Relaxed surfaces of Sr3LuIrO6 (R-3c)

Miller indices refer to the conventional cell with roughly a = 9.7 Å, c = 11.3 Å. A slab's termination, or an adsorbate's site, needn't be the most stable one. Unless it was free, the lattice is the bulk crystal's, which may come from another functional.

A (11-20) slab (6 Ir, 6 Lu, 36 O and 18 Sr atoms), relaxed in r2SCAN:
66
Lattice="6.7754 0 0 -0.4511 9.4102 0 0 0 28.7322" pbc="T T F"
Sr 0.971 0.594 7.916
Sr 2.191 4.111 7.916
O 0.33 5.948 7.915
O 2.381 8.167 7.915
Sr 4.743 7.058 8.334
O 2.979 1.854 8.566
O 0.183 2.851 8.566
O 5.461 0.175 8.842
O 4.476 4.53 8.842
Lu 4.969 2.353 9.368
Ir 6.487 4.721 9.475
Lu 1.356 7.058 9.472
Ir 3 9.394 9.475
O 1.688 4.942 10.164
O 1.023 9.173 10.164
O 6.146 6.537 10.442
O 3.34 7.578 10.442
Sr 1.581 2.353 10.83
O 4.029 1.204 11.079
O 5.909 3.501 11.079
Sr 3.93 5.296 11.301
Sr 5.556 8.819 11.301
Sr 0.535 5.325 12.562
Sr 2.177 8.79 12.562
O 0.598 1.186 12.757
O 2.564 3.519 12.757
Sr 4.969 2.353 13.055
O 2.799 6.523 13.395
O -0.088 7.592 13.395
O 5.131 4.957 13.704
O 4.355 9.159 13.704
Lu 4.743 7.058 14.348
Ir 0 0 14.366
Lu 1.581 2.353 14.384
Ir 3.162 4.705 14.366
O 1.969 0.251 15.028
O 1.193 4.454 15.028
O 6.413 1.818 15.338
O 3.525 2.887 15.338
Sr 1.356 7.058 15.677
O 3.76 5.891 15.975
O 5.727 8.224 15.975
Sr 4.148 0.62 16.17
Sr 5.79 4.085 16.17
Sr 0.768 0.591 17.431
Sr 2.394 4.114 17.431
O 0.416 5.91 17.653
O 2.295 8.206 17.653
Sr 4.743 7.058 17.902
O 2.984 1.832 18.29
O 0.178 2.873 18.29
O 5.301 0.237 18.568
O 4.636 4.468 18.568
Ir 3.325 0.016 19.258
Lu 4.969 2.353 19.26
Ir -0.163 4.689 19.258
Lu 1.356 7.058 19.364
O 1.848 4.88 19.891
O 0.863 9.236 19.891
O 6.141 6.559 20.166
O 3.345 7.556 20.166
Sr 1.581 2.353 20.398
O 3.943 1.243 20.817
O 5.994 3.462 20.817
Sr 4.133 5.299 20.816
Sr 5.353 8.816 20.816
